Relaxed point defects in Mg3Si2Se6 (P-31c)

Each is one defect in a periodic cell, named by the atoms that it adds and removes. Nearby atoms may have rearranged, and its site needn't be the most stable one. Unless it was free, the lattice is the bulk crystal's, which may come from another functional.

Mg in place of one Si atom (Mg19Se36Si11, charge +2), relaxed in r2SCAN+rVV10:
66
Lattice="9.7552 5.6322 0 0 11.2643 0 0 0 13.6162" pbc="T T T"
Mg 9.661 13.084 0.161
Si 3.2 5.697 1.126
Se 9.147 6.86 1.099
Si 6.513 10.997 1.088
Se 2.09 3.76 1.635
Se 5.401 5.489 1.646
Se 8.717 10.988 1.642
Se 7.975 14.456 1.619
Se 5.588 9.047 1.705
Se 2.134 7.621 1.763
Se 2.939 11.484 1.801
Se 5.061 12.706 1.869
Mg 9.216 16.233 2.832
Mg 6.235 3.646 3.438
Mg 3.491 9.38 3.381
Mg 0.12 3.926 3.488
Se 1.017 9.528 4.746
Se 7.607 5.739 4.881
Se 1.105 2.026 5.077
Se 4.33 3.779 5.145
Se 1.054 5.765 5.085
Se 4.37 7.594 5.111
Se 7.685 9.431 5.096
Se 7.54 13.25 5.141
Se 4.325 11.229 5.172
Si 0.017 0.117 5.649
Si 3.24 5.708 5.675
Si 6.532 11.292 5.719
Mg 6.533 7.608 6.726
Mg 9.721 13.192 6.74
Mg 3.257 1.907 6.758
Mg 6.451 3.75 6.92
Mg 0.019 3.858 6.906
Mg 3.397 9.398 6.936
Si 0.011 0.057 7.939
Si 3.261 5.707 7.964
Si 6.558 11.315 8.005
Se 2.184 3.78 8.52
Se 5.484 5.717 8.471
Se 2.115 7.621 8.481
Se 8.643 7.576 8.479
Se 2.212 11.289 8.478
Se 5.384 13.194 8.541
Se 8.692 15.03 8.473
Se 5.481 9.388 8.559
Se 8.749 11.354 8.571
Mg 3.275 13.132 10.129
Mg 6.509 7.549 10.177
Mg 0.017 7.667 10.25
Se 1.11 1.946 11.747
Se 7.595 5.632 11.721
Se 4.295 3.788 11.81
Se 7.617 9.309 11.85
Se 4.302 11.274 11.815
Se 1.026 5.808 11.872
Se 4.368 7.575 11.861
Se 7.59 13.127 11.855
Si 3.223 5.715 12.443
Se 0.961 9.541 12.387
Si 6.495 11.22 12.403
Si 9.648 5.889 12.661
Mg 6.457 3.869 13.28
Mg 3.192 1.974 13.435
Mg 0.067 3.784 13.377
Mg 6.564 7.352 13.558
Mg 3.398 9.405 13.59

Mg in place of one Si atom (Mg19Se36Si11, charge -2), relaxed in r2SCAN+rVV10:
66
Lattice="9.7552 5.6322 0 0 11.2643 0 0 0 13.6162" pbc="T T T"
Mg 6.591 7.478 0.105
Mg 3.191 13.076 0.1
Mg 9.73 13.224 0.099
Si 6.505 11.263 1.094
Si 3.254 5.637 1.19
Se 5.438 9.337 1.648
Mg 0.006 0.006 1.693
Se 2.439 11.185 1.743
Se 8.705 11.297 1.659
Se 5.367 13.146 1.661
Se 8.482 14.833 1.738
Se 2.135 3.74 1.752
Se 5.454 5.588 1.761
Se 2.16 7.539 1.777
Se 8.593 7.772 1.755
Mg 3.36 9.421 3.32
Mg 9.674 9.452 3.321
Mg 6.493 14.898 3.322
Se 1.054 1.937 5.12
Se 4.395 3.735 5.107
Se 1.042 5.611 5.099
Se 7.558 5.591 5.098
Se 4.33 7.563 5.116
Se 1.156 9.393 5.106
Se 7.638 9.39 5.142
Se 4.318 11.24 5.134
Se 7.569 13.177 5.15
Si 3.25 5.627 5.65
Si 9.753 5.632 5.695
Si 6.503 11.26 5.737
Mg 3.237 1.874 6.74
Mg 0.011 7.529 6.737
Mg 6.519 7.497 6.738
Mg 3.261 9.399 6.902
Mg 9.743 9.39 6.905
Mg 6.51 15.011 6.902
Si 3.255 5.638 7.942
Si 0.003 0.003 7.984
Si 6.506 11.269 8.02
Se 2.178 3.714 8.513
Se 5.451 5.651 8.527
Se 2.122 7.523 8.521
Se 8.612 7.518 8.54
Se 5.439 9.321 8.54
Se 2.204 11.294 8.547
Se 5.349 13.16 8.548
Se 8.689 14.964 8.529
Se 8.718 11.304 8.555
Mg 3.214 1.911 10.3
Mg 0.037 7.527 10.3
Mg 6.495 7.468 10.304
Se 7.613 9.364 11.828
Se 4.299 11.271 11.838
Se 7.597 13.164 11.845
Se 1.141 1.895 11.926
Se 4.341 3.728 11.93
Se 1.045 5.656 11.943
Se 7.542 5.673 11.923
Se 1.068 9.333 11.917
Se 4.37 7.535 11.956
Si 6.497 11.255 12.415
Si 3.247 5.634 12.511
Si 9.752 16.891 12.747
Mg 9.743 9.334 13.571
Mg 3.209 9.416 13.566
Mg 6.547 15.028 13.562

Mg in place of one Si atom (Mg19Se36Si11, charge -4), loosely relaxed in r2SCAN+rVV10:
66
Lattice="9.7552 5.6322 0 0 11.2643 0 0 0 13.6162" pbc="T T T"
Mg 6.61 7.485 0.125
Mg 3.184 13.067 0.12
Mg 9.712 13.244 0.124
Si 6.505 11.262 1.093
Si 3.257 5.644 1.161
Se 2.148 3.757 1.735
Se 5.443 5.595 1.745
Se 8.663 7.798 1.704
Se 5.436 9.335 1.654
Se 2.415 11.14 1.705
Se 8.705 11.306 1.669
Se 5.366 13.15 1.661
Se 8.44 14.892 1.701
Se 2.164 7.535 1.755
Mg 0.005 0.021 2.307
Mg 3.293 9.395 3.389
Mg 9.745 9.426 3.393
Mg 6.481 14.952 3.387
Si 9.75 16.878 4.99
Se 4.332 3.717 5.147
Se 1.05 5.681 5.141
Se 4.381 7.526 5.143
Se 7.637 9.377 5.122
Se 4.315 11.243 5.119
Se 7.557 13.155 5.138
Se 1.129 2.197 5.193
Se 7.321 5.436 5.199
Se 1.315 9.201 5.189
Si 3.251 5.634 5.724
Si 6.499 11.241 5.703
Mg 3.193 1.909 6.73
Mg 6.529 7.429 6.708
Mg 0.033 7.546 6.736
Mg 3.273 9.39 6.917
Mg 9.752 9.414 6.916
Mg 6.482 14.97 6.94
Si 0.007 0.01 7.429
Si 3.256 5.645 8.03
Si 6.506 11.252 7.993
Se 8.621 7.45 8.362
Se 2.138 11.337 8.37
Se 8.751 15.013 8.377
Se 5.457 9.3 8.534
Se 2.156 3.747 8.609
Se 5.446 5.617 8.616
Se 2.147 7.535 8.607
Se 8.711 11.313 8.567
Se 5.338 13.129 8.566
Mg 3.128 1.857 10.27
Mg 6.591 7.422 10.267
Mg 0.026 7.638 10.27
Se 7.626 9.362 11.825
Se 4.297 11.272 11.841
Se 7.591 13.17 11.847
Se 4.333 3.713 11.917
Se 1.045 5.69 11.93
Se 4.395 7.534 11.949
Se 1.148 1.86 12.003
Se 7.575 5.699 12
Se 1.028 9.349 12.004
Si 6.501 11.251 12.405
Si 3.254 5.637 12.485
Si 9.752 16.892 13.064
Mg 6.516 3.794 13.544
Mg 0.033 3.732 13.551
Mg 3.205 9.383 13.55

Mg in place of one Si atom (Mg19Se36Si11, charge +1, atomic moments summing to 0.7 μB), relaxed in r2SCAN+rVV10:
66
Lattice="9.7552 5.6322 0 0 11.2643 0 0 0 13.6162" pbc="T T T"
Mg 3.189 13.085 0.014
Mg 9.69 13.114 0.166
Se 8.919 7.014 1.026
Si 3.199 5.62 1.145
Si 6.489 11.143 1.101
Se 8.704 11.065 1.645
Se 8.33 14.756 1.644
Se 2.068 3.694 1.677
Se 5.411 5.522 1.672
Se 5.53 9.171 1.667
Se 2.421 11.155 1.722
Se 2.142 7.529 1.777
Se 5.294 12.988 1.773
Mg 0.08 10.874 2.732
Mg 3.465 9.394 3.323
Mg 6.412 14.898 3.366
Mg 0.092 3.947 3.471
Se 7.612 5.683 4.949
Se 1.097 1.944 5.015
Se 1.093 9.461 4.976
Se 4.381 3.773 5.09
Se 1.074 5.714 5.108
Se 4.373 7.594 5.09
Se 7.694 9.408 5.08
Se 4.346 11.251 5.092
Se 7.595 13.224 5.114
Si 0 0.067 5.714
Si 3.279 5.684 5.654
Si 6.541 11.285 5.678
Mg 3.287 1.905 6.709
Mg 6.543 7.559 6.704
Mg 9.747 13.191 6.754
Mg 0.018 3.842 6.906
Mg 6.492 3.768 6.866
Mg 3.322 9.413 6.861
Si 3.268 5.69 7.947
Si 0.016 0.063 7.996
Si 6.553 11.301 7.97
Se 2.201 3.746 8.484
Se 5.482 5.694 8.481
Se 2.126 7.594 8.497
Se 8.639 7.586 8.509
Se 5.455 9.375 8.496
Se 2.23 11.303 8.487
Se 5.389 13.185 8.508
Se 8.69 15.027 8.503
Se 8.741 11.353 8.56
Mg 6.461 7.557 10.181
Mg 3.284 13.136 10.171
Mg 0.008 7.679 10.281
Se 7.5 5.615 11.72
Se 1.127 1.936 11.814
Se 7.578 9.335 11.825
Se 4.276 3.721 11.887
Se 1 5.775 11.885
Se 4.295 7.548 11.866
Se 4.27 11.262 11.853
Se 7.574 13.145 11.886
Se 0.887 9.558 12.285
Si 6.473 11.231 12.416
Si 3.197 5.651 12.461
Si 9.553 5.923 12.645
Mg 0.013 3.764 13.406
Mg 6.451 3.781 13.434
Mg 6.47 7.395 13.542
Mg 3.274 9.362 13.581

Mg in place of one Si atom (Mg19Se36Si11, charge -1, atomic moments summing to 0.5 μB), relaxed in r2SCAN+rVV10:
66
Lattice="9.7552 5.6322 0 0 11.2643 0 0 0 13.6162" pbc="T T T"
Mg 6.553 7.506 0.119
Mg 3.229 13.099 0.114
Mg 9.729 13.182 0.117
Si 6.506 11.266 1.118
Si 3.253 5.633 1.186
Se 2.126 3.74 1.739
Se 5.455 5.585 1.741
Se 8.623 7.75 1.673
Se 5.445 9.342 1.691
Se 2.401 11.17 1.657
Se 8.703 11.301 1.699
Se 5.365 13.143 1.702
Se 8.487 14.871 1.663
Se 2.171 7.547 1.751
Mg 0.005 0.006 1.923
Mg 3.332 9.44 3.33
Mg 9.671 9.423 3.333
Mg 6.52 14.918 3.333
Se 1.058 1.926 5.101
Se 4.398 3.742 5.105
Se 1.044 5.604 5.1
Se 7.562 5.598 5.08
Se 4.322 7.564 5.113
Se 1.146 9.391 5.085
Se 7.635 9.383 5.13
Se 4.309 11.241 5.125
Se 7.577 13.183 5.14
Si 3.25 5.628 5.663
Si 6.502 11.263 5.713
Si 9.753 16.894 5.696
Mg 3.249 1.881 6.732
Mg 0.011 7.514 6.731
Mg 6.506 7.503 6.729
Mg 3.26 9.39 6.893
Mg 9.747 9.393 6.894
Mg 6.502 15.01 6.894
Si 0.004 0.003 7.986
Si 3.256 5.634 7.963
Si 6.508 11.267 8.001
Se 2.175 3.704 8.523
Se 5.46 5.654 8.537
Se 2.117 7.524 8.532
Se 8.614 7.52 8.538
Se 5.434 9.327 8.532
Se 2.206 11.29 8.545
Se 8.717 11.294 8.55
Se 5.358 13.157 8.543
Se 8.686 14.967 8.527
Mg 3.236 1.88 10.266
Mg 0.002 7.523 10.267
Mg 6.508 7.5 10.268
Se 4.327 3.714 11.922
Se 1.043 5.674 11.932
Se 4.384 7.522 11.94
Se 7.604 9.361 11.854
Se 4.301 11.275 11.859
Se 7.603 13.163 11.866
Se 1.121 1.882 11.97
Se 7.562 5.67 11.975
Se 1.071 9.353 11.967
Si 6.498 11.258 12.435
Si 3.247 5.629 12.506
Si 0 11.261 12.632
Mg 3.269 9.388 13.569
Mg 9.737 9.395 13.575
Mg 6.499 14.995 13.571

Mg in place of one Si atom (Mg19Se36Si11, charge -3, atomic moments summing to 0.5 μB), loosely relaxed in r2SCAN+rVV10:
66
Lattice="9.7552 5.6322 0 0 11.2643 0 0 0 13.6162" pbc="T T T"
Mg 6.599 7.477 0.117
Mg 3.188 13.078 0.111
Mg 9.729 13.232 0.112
Si 6.504 11.26 1.085
Si 3.254 5.639 1.165
Se 5.435 9.333 1.643
Se 2.142 3.751 1.742
Se 8.638 7.777 1.729
Se 2.418 11.159 1.721
Se 8.705 11.302 1.657
Se 5.369 13.146 1.655
Se 8.461 14.87 1.715
Se 5.442 5.593 1.75
Se 2.167 7.532 1.763
Mg 0.006 0.008 2.237
Mg 3.336 9.407 3.341
Mg 9.705 9.447 3.346
Mg 6.483 14.924 3.344
Se 1.091 2.094 5.135
Se 4.361 3.726 5.132
Se 7.407 5.51 5.123
Se 1.046 5.643 5.125
Se 4.357 7.545 5.131
Se 1.261 9.269 5.123
Se 7.634 9.387 5.126
Se 4.319 11.24 5.119
Se 7.563 13.169 5.137
Si -0.001 11.255 5.262
Si 3.251 5.633 5.693
Si 6.501 11.255 5.717
Mg 3.217 1.888 6.729
Mg 0.021 7.533 6.734
Mg 6.521 7.471 6.723
Mg 3.273 9.398 6.908
Mg 9.738 9.405 6.911
Mg 6.495 14.988 6.915
Si 0.004 0.003 7.636
Si 3.255 5.64 7.993
Si 6.503 11.262 8.004
Se 8.618 7.472 8.419
Se 2.16 11.322 8.426
Se 8.727 14.992 8.422
Se 5.452 9.308 8.538
Se 2.164 3.726 8.557
Se 5.451 5.634 8.569
Se 2.134 7.532 8.561
Se 8.712 11.313 8.562
Se 5.339 13.144 8.557
Mg 3.152 1.882 10.296
Mg 6.557 7.427 10.299
Mg 0.041 7.601 10.297
Se 7.621 9.362 11.827
Se 4.296 11.27 11.84
Se 7.596 13.173 11.846
Se 4.337 3.723 11.909
Se 1.048 5.672 11.924
Se 4.384 7.537 11.943
Se 1.147 1.868 12
Se 7.57 5.688 11.997
Se 1.036 9.345 11.997
Si 6.501 11.255 12.401
Si 3.253 5.637 12.488
Si 9.754 16.892 13.028
Mg 6.523 3.789 13.545
Mg 0.021 3.719 13.554
Mg 3.2 9.391 13.55

Mg in place of one Se atom (Mg19Se35Si12, charge +2), loosely relaxed in r2SCAN+rVV10:
66
Lattice="9.7552 5.6322 0 0 11.2643 0 0 0 13.6162" pbc="T T T"
Mg 6.548 7.475 0.051
Mg 9.694 13.162 0.052
Si 3.307 5.641 1.126
Si 6.431 11.214 1.118
Si 0.356 11.304 1.336
Se 8.717 7.548 1.638
Se 5.228 9.364 1.632
Se 8.676 15.027 1.645
Se 2.125 3.708 1.699
Se 5.487 5.592 1.715
Se 2.141 7.542 1.674
Se 8.619 11.243 1.705
Se 5.3 13.154 1.705
Mg 9.548 9.356 3.334
Mg 6.669 15.027 3.328
Mg 3.218 1.923 3.409
Mg 3.307 9.123 3.446
Se 1.062 1.883 5.029
Se 0.989 5.561 5.031
Se 1.139 9.3 5.037
Se 4.23 11.215 4.987
Se 4.368 3.68 5.058
Se 7.552 5.581 5.061
Se 4.323 7.453 5.131
Se 7.545 9.322 5.058
Se 7.552 13.161 5.057
Si 3.165 5.562 5.646
Si 6.472 11.247 5.603
Si 9.753 16.802 5.612
Mg 6.487 7.449 6.743
Mg 9.723 13.089 6.718
Mg 3.206 13.105 6.839
Mg 3.17 9.272 6.927
Mg 9.682 9.425 6.882
Mg 6.54 14.962 6.894
Si 3.22 5.564 7.944
Si 0 11.232 7.914
Si 6.434 11.227 7.91
Se 2.099 3.669 8.511
Se 5.431 5.58 8.484
Se 2.073 7.444 8.517
Se 8.619 7.493 8.459
Se 5.385 9.293 8.475
Se 2.192 11.223 8.507
Se 8.633 11.266 8.495
Se 5.341 13.127 8.506
Se 8.685 14.939 8.483
Mg 3.201 1.852 10.182
Mg 6.545 7.438 10.175
Mg 9.715 13.111 10.223
Se 4.399 3.746 11.789
Se 4.417 7.43 11.831
Se 7.518 9.354 11.849
Se 1.114 1.914 11.878
Se 1.018 5.651 11.929
Se 7.664 5.698 11.931
Se 1.074 9.324 11.895
Se 4.215 11.29 11.914
Se 7.563 13.157 11.889
Si 3.237 5.587 12.436
Si 6.438 11.26 12.437
Si 0.094 11.259 12.635
Mg 3.288 9.201 13.325
Mg 3.276 2.035 13.444
Mg 6.585 3.865 13.472
Mg 9.651 9.353 13.469

Mg in place of one Se atom (Mg19Se35Si12, charge +4), relaxed in r2SCAN+rVV10:
66
Lattice="9.7552 5.6322 0 0 11.2643 0 0 0 13.6162" pbc="T T T"
Mg 9.707 13.087 0.034
Mg 6.36 7.595 0.099
Si 9.025 5.679 0.783
Si 3.25 5.611 1.113
Si 6.419 11.228 1.149
Se 2.093 3.657 1.712
Se 5.432 5.567 1.695
Se 2.139 7.536 1.671
Se 8.511 7.621 1.708
Se 5.141 9.425 1.666
Se 8.616 11.235 1.733
Se 5.285 13.166 1.721
Se 8.618 14.971 1.73
Mg 6.561 3.823 3.445
Mg 3.346 2.036 3.547
Mg 3.335 9.056 3.547
Mg 9.664 9.481 3.465
Se 1.115 1.9 5.017
Se 4.273 11.238 4.994
Se 1.052 5.619 5.077
Se 7.598 5.616 5.095
Se 1.163 9.319 5.054
Se 7.596 9.346 5.067
Se 7.595 13.195 5.06
Se 4.427 3.722 5.151
Se 4.408 7.456 5.176
Si 0.041 11.197 5.636
Si 6.519 11.276 5.609
Si 3.217 5.606 5.714
Mg -0.001 7.484 6.758
Mg 6.562 7.476 6.788
Mg 3.209 9.281 6.948
Mg 9.735 9.432 6.911
Mg 3.261 13.099 6.883
Mg 6.606 14.986 6.943
Si 6.471 11.244 7.915
Si 0.042 11.251 7.943
Si 3.268 5.582 8.007
Se 2.14 3.678 8.534
Se 5.485 5.596 8.541
Se 8.672 7.506 8.53
Se 5.406 9.322 8.481
Se 2.234 11.221 8.533
Se 8.667 11.258 8.501
Se 5.407 13.146 8.53
Se 8.717 14.968 8.534
Se 2.119 7.462 8.564
Mg 6.506 7.507 10.132
Mg 3.271 13.109 10.132
Mg 9.706 13.053 10.161
Se 4.41 3.759 11.743
Se 4.41 7.413 11.826
Se 1.145 1.959 11.852
Se 1 5.617 11.906
Se 1.144 9.266 11.855
Se 7.482 9.333 11.894
Se 4.217 11.299 11.932
Se 7.581 13.156 11.914
Se 7.699 5.662 12.095
Si 3.216 5.57 12.421
Si 0.262 11.236 12.384
Si 6.437 11.267 12.463
Mg 3.33 9.181 13.319
Mg 3.341 2.076 13.409
Mg 6.44 3.723 13.511
Mg 9.6 9.384 13.488

Mg in place of one Se atom (Mg19Se35Si12, charge -2), loosely relaxed in r2SCAN+rVV10:
66
Lattice="9.7552 5.6322 0 0 11.2643 0 0 0 13.6162" pbc="T T T"
Mg 6.434 7.492 0.021
Mg 9.73 13.244 0.129
Mg 3.154 9.718 0.178
Si 6.494 11.253 1.098
Si 3.183 5.601 1.274
Si 0.186 0.21 1.485
Se 8.48 7.699 1.588
Se 8.55 15.047 1.634
Se 2.093 3.493 1.653
Se 2.135 7.621 1.734
Se 5.437 9.338 1.651
Se 8.696 11.299 1.687
Se 5.317 13.101 1.735
Se 5.419 5.589 1.75
Mg 2.509 11.886 2.51
Mg 3.274 9.289 3.336
Mg 9.647 9.332 3.258
Mg 6.563 14.95 3.307
Se 1.102 1.844 5
Se 4.351 11.212 5.022
Se 4.419 3.711 5.094
Se 1.063 5.558 5.076
Se 7.564 5.582 5.068
Se 4.341 7.528 5.101
Se 1.12 9.281 5.144
Se 7.678 9.374 5.127
Se 7.616 13.184 5.14
Si 3.259 5.595 5.649
Si 0.01 11.187 5.631
Si 6.543 11.272 5.722
Mg 6.533 7.488 6.707
Mg 3.298 13.088 6.686
Mg 0.005 7.492 6.792
Mg 0.006 3.777 6.886
Mg 3.263 9.374 6.854
Mg 6.538 15.004 6.887
Si 3.266 5.619 7.946
Si 0.013 11.265 7.926
Si 6.559 11.259 7.995
Se 2.195 3.675 8.473
Se 5.466 5.636 8.524
Se 2.147 7.507 8.544
Se 8.616 7.513 8.476
Se 5.457 9.315 8.48
Se 2.224 11.278 8.483
Se 5.389 13.149 8.523
Se 8.759 11.294 8.608
Se 8.693 14.99 8.563
Mg 3.25 1.887 10.215
Mg 6.456 7.47 10.293
Mg 0.048 7.584 10.322
Se 0.987 1.925 11.717
Se 4.334 11.237 11.734
Se 7.589 9.398 11.785
Se 4.309 3.724 11.917
Se 7.611 13.21 11.885
Se 1.032 5.701 11.968
Se 7.577 5.695 11.966
Se 4.317 7.542 11.962
Se 1.093 9.416 12.022
Si 6.499 11.287 12.405
Si 3.231 5.637 12.58
Si 0.049 0.078 12.749
Mg 3.07 13.014 13.437
Mg 6.492 3.824 13.531
Mg 9.702 9.35 13.489

Mg in place of one Se atom (Mg19Se35Si12, charge +3, atomic moments summing to 0.4 μB), relaxed in r2SCAN+rVV10:
66
Lattice="9.7552 5.6322 0 0 11.2643 0 0 0 13.6162" pbc="T T T"
Mg 6.478 7.487 0.01
Mg 9.704 13.12 0.038
Si 3.288 5.628 1.106
Si 6.428 11.216 1.13
Si 9.713 5.656 1.213
Se 5.212 9.369 1.632
Se 2.12 3.682 1.706
Se 5.47 5.579 1.687
Se 2.149 7.542 1.667
Se 8.609 7.581 1.702
Se 8.621 11.236 1.713
Se 5.296 13.159 1.708
Se 8.609 14.974 1.675
Mg 9.596 9.406 3.387
Mg 6.594 15.048 3.388
Mg 3.32 2.007 3.497
Mg 3.36 9.071 3.49
Se 1.098 1.879 5.004
Se 1.012 5.58 5.041
Se 1.161 9.3 5.02
Se 4.252 11.217 4.983
Se 4.406 3.704 5.116
Se 7.58 5.588 5.067
Se 7.566 9.33 5.06
Se 7.568 13.173 5.057
Se 4.367 7.439 5.155
Si 0.027 11.17 5.607
Si 6.494 11.256 5.607
Si 3.178 5.578 5.676
Mg 9.736 13.094 6.728
Mg 6.527 7.449 6.755
Mg 3.192 9.268 6.928
Mg 9.705 9.424 6.884
Mg 3.228 13.09 6.862
Mg 6.573 14.962 6.923
Si 0.021 11.233 7.911
Si 6.449 11.226 7.914
Si 3.238 5.566 7.971
Se 2.114 3.665 8.515
Se 5.452 5.577 8.499
Se 2.088 7.447 8.528
Se 8.652 7.497 8.465
Se 5.398 9.292 8.475
Se 2.209 11.209 8.513
Se 8.647 11.26 8.496
Se 5.365 13.126 8.52
Se 8.705 14.943 8.491
Mg 6.543 7.46 10.134
Mg 3.211 13.098 10.157
Mg 9.71 13.092 10.194
Se 4.387 3.751 11.747
Se 4.397 7.427 11.797
Se 1.113 1.922 11.897
Se 1.004 5.636 11.911
Se 7.637 5.686 11.888
Se 1.076 9.316 11.899
Se 7.504 9.345 11.861
Se 4.214 11.295 11.927
Se 7.569 13.158 11.896
Si 3.221 5.584 12.414
Si 6.44 11.264 12.447
Si 0.078 11.255 12.507
Mg 3.315 9.185 13.309
Mg 3.317 2.064 13.421
Mg 6.52 3.844 13.432
Mg 9.625 9.368 13.479

Mg in place of one Se atom (Mg19Se35Si12, charge +1, atomic moments summing to 0.4 μB), loosely relaxed in r2SCAN+rVV10:
66
Lattice="9.7552 5.6322 0 0 11.2643 0 0 0 13.6162" pbc="T T T"
Mg 6.536 7.481 0.046
Mg 9.698 13.176 0.055
Si 6.477 11.215 1.101
Si 3.264 5.665 1.176
Si 0.28 11.279 1.486
Se 8.655 7.587 1.623
Se 8.575 14.984 1.612
Se 2.146 3.647 1.71
Se 5.465 5.595 1.71
Se 2.142 7.635 1.663
Se 5.335 9.346 1.65
Se 8.665 11.252 1.691
Se 5.354 13.146 1.695
Mg 3.263 9.288 3.346
Mg 9.58 9.342 3.297
Mg 3.164 13.002 3.295
Mg 6.62 15.022 3.314
Se 1.06 1.877 5.038
Se 4.339 3.651 5.011
Se 0.994 5.554 5.025
Se 1.138 9.307 5.037
Se 4.263 11.212 5.029
Se 7.538 5.574 5.053
Se 4.294 7.484 5.069
Se 7.574 9.33 5.063
Se 7.562 13.161 5.062
Si 3.181 5.567 5.607
Si 6.503 11.247 5.633
Si 9.742 16.803 5.6
Mg 6.468 7.453 6.706
Mg 9.733 13.093 6.712
Mg 3.212 13.101 6.818
Mg 3.182 9.285 6.896
Mg 9.696 9.409 6.874
Mg 6.53 14.958 6.876
Si 3.227 5.567 7.912
Si 6.459 11.225 7.931
Si 9.744 16.862 7.903
Se 2.116 3.667 8.498
Se 5.432 5.587 8.467
Se 2.085 7.448 8.497
Se 8.605 7.489 8.452
Se 5.394 9.287 8.468
Se 2.183 11.228 8.5
Se 8.661 11.266 8.506
Se 5.342 13.124 8.505
Se 8.683 14.934 8.484
Mg 3.194 1.85 10.205
Mg 6.536 7.43 10.196
Mg 9.738 13.132 10.24
Se 4.364 3.737 11.83
Se 7.544 9.357 11.813
Se 1.121 1.891 11.917
Se 1.022 5.655 11.929
Se 4.402 7.456 11.855
Se 1.079 9.34 11.93
Se 4.243 11.283 11.904
Se 7.566 13.164 11.86
Se 7.672 5.7 11.96
Si 6.468 11.257 12.419
Si 3.231 5.604 12.48
Si 0.095 11.254 12.742
Mg 3.298 9.26 13.409
Mg 3.269 1.968 13.506
Mg 6.551 3.86 13.46
Mg 9.661 9.342 13.48

Mg in place of one Se atom (Mg19Se35Si12, charge -1, atomic moments summing to 0.3 μB), relaxed in r2SCAN+rVV10:
66
Lattice="9.7552 5.6322 0 0 11.2643 0 0 0 13.6162" pbc="T T T"
Mg 6.447 7.514 0.013
Mg 3.18 9.652 0.147
Mg 9.729 13.228 0.109
Si 6.49 11.262 1.09
Si 3.21 5.609 1.188
Si 0.078 0.154 1.518
Se 8.479 7.708 1.617
Se 2.105 3.607 1.676
Se 5.411 5.581 1.735
Se 5.436 9.343 1.651
Se 8.686 11.31 1.689
Se 5.324 13.126 1.712
Se 8.536 15.027 1.656
Se 2.133 7.553 1.755
Mg 2.429 11.835 2.544
Mg 9.635 9.369 3.293
Mg 6.536 14.965 3.34
Mg 3.345 9.232 3.351
Se 1.127 1.834 4.959
Se 4.352 11.204 5.048
Se 4.408 3.701 5.097
Se 1.058 5.559 5.082
Se 7.567 5.583 5.064
Se 4.354 7.509 5.118
Se 1.14 9.29 5.111
Se 7.666 9.36 5.124
Se 7.606 13.179 5.118
Si 0.018 11.19 5.609
Si 3.256 5.584 5.66
Si 6.543 11.264 5.705
Mg 6.534 7.475 6.728
Mg 3.287 13.093 6.706
Mg 0.008 7.489 6.761
Mg 3.262 9.361 6.87
Mg 9.754 9.418 6.892
Mg 6.533 14.998 6.886
Si 0.015 11.263 7.91
Si 3.263 5.613 7.957
Si 6.537 11.259 7.987
Se 2.182 3.673 8.483
Se 5.466 5.628 8.531
Se 2.137 7.505 8.535
Se 8.631 7.514 8.482
Se 5.451 9.314 8.49
Se 2.217 11.272 8.487
Se 5.378 13.147 8.527
Se 8.698 14.983 8.531
Se 8.736 11.298 8.579
Mg 3.225 1.873 10.21
Mg 6.47 7.477 10.269
Mg 0.037 7.589 10.292
Se 1.053 1.923 11.846
Se 7.588 9.397 11.786
Se 4.313 11.269 11.79
Se 4.33 3.75 11.864
Se 1.026 5.702 11.932
Se 4.323 7.566 11.942
Se 7.608 13.209 11.876
Se 7.601 5.709 11.981
Se 1.085 9.411 12.042
Si 6.499 11.287 12.401
Si 3.23 5.652 12.503
Si 0.042 0.066 12.774
Mg 6.498 3.822 13.515
Mg 9.688 9.379 13.501
Mg 3.208 13.108 13.487

Si in place of one Mg atom (Mg17Se36Si13, charge +2), relaxed in r2SCAN+rVV10:
66
Lattice="9.7552 5.6322 0 0 11.2643 0 0 0 13.6162" pbc="T T T"
Mg 6.415 7.464 0.063
Mg 0.014 7.607 0.06
Mg 3.34 13.081 0.065
Si 3.211 5.664 1.137
Si 6.5 11.215 1.136
Si 0.043 11.284 1.134
Se 8.793 11.084 1.548
Se 1.974 3.73 1.552
Se 8.752 7.683 1.562
Se 5.401 5.55 1.734
Se 2.14 7.569 1.723
Se 5.376 9.333 1.701
Se 2.235 11.237 1.703
Se 5.492 13.149 1.746
Se 8.62 15.069 1.73
Mg 0.005 3.747 3.517
Mg 6.511 3.759 3.489
Mg 3.258 9.388 3.467
Se 1.097 1.918 5.098
Se 4.359 3.735 5.074
Se 1.047 5.63 5.078
Se 7.564 5.649 5.064
Se 4.326 7.564 5.125
Se 1.142 9.373 5.116
Se 7.623 9.363 5.086
Se 4.3 11.243 5.11
Se 7.606 13.168 5.082
Si 3.247 5.634 5.663
Si 0.005 11.264 5.665
Si 6.503 11.257 5.665
Mg 0.002 7.517 6.739
Mg 6.5 7.504 6.74
Mg 3.264 13.142 6.741
Mg 6.502 3.756 6.851
Mg 3.25 9.39 6.931
Mg 9.754 9.389 6.887
Si 0.004 0.023 7.963
Si 3.235 5.628 7.961
Si 6.522 11.257 7.963
Se 2.164 3.701 8.525
Se 5.443 5.618 8.51
Se 8.621 7.538 8.535
Se 8.719 11.279 8.541
Se 5.408 13.164 8.506
Se 8.653 15 8.494
Se 2.108 7.512 8.567
Se 5.442 9.34 8.561
Se 2.196 11.299 8.58
Mg 6.493 7.421 10.137
Mg 3.331 13.186 10.136
Mg 9.674 13.196 10.137
Se 1.094 9.409 11.846
Se 4.355 3.672 11.913
Se 7.506 5.671 11.912
Se 4.305 7.503 11.86
Se 4.354 11.253 11.854
Se 7.651 13.196 11.925
Se 1.044 2.007 11.974
Se 0.989 5.542 11.972
Se 7.73 9.364 11.968
Si 3.252 5.572 12.471
Si 9.704 5.65 12.467
Si 6.547 11.293 12.469
Si 0.008 3.75 13.524
Mg 3.248 9.383 13.533
Mg 6.502 3.757 13.566
